Relaxed surfaces of K4Tl8La4S11Se (Pm)

Miller indices refer to the conventional cell with roughly a = 8.5 Å, b = 8.5 Å, c = 12.1 Å, beta = 88.4°. A slab's termination, or an adsorbate's site, needn't be the most stable one. Unless it was free, the lattice is the bulk crystal's, which may come from another functional.

A (001) slab (4 K, 4 La, 11 S, 1 Se and 8 Tl atoms), relaxed in r2SCAN+rVV10 with the first 16 atoms held:
28
Lattice="8.456 0 0 0 8.5446 0 0 0 25.0081" pbc="T T F"
S 0 7.071 10.701
S 4.228 7.078 10.728
La 2.117 5.128 10.937
La 6.339 5.128 10.937
K 2.112 0.848 10.965
K 6.344 0.848 10.965
S 0 3.169 11.201
S 4.228 3.162 11.194
S 2.117 5.069 13.847
S 6.339 5.069 13.847
K 4.228 7.387 14.049
La 0 3.104 14.075
La 4.228 3.106 14.099
K 0 7.378 14.067
S 2.113 1.156 14.307
S 6.343 1.156 14.307
Tl 0 6.761 7.803
Tl 4.228 6.771 7.819
S 2.116 4.729 8.124
S 6.34 4.729 8.124
Tl 0 2.789 8.204
Tl 4.228 2.788 8.201
Tl 2.18 5.477 16.842
Tl 6.276 5.477 16.842
S 4.228 3.484 16.911
Se 0 3.497 17.047
Tl 2.181 1.397 17.218
Tl 6.275 1.397 17.218
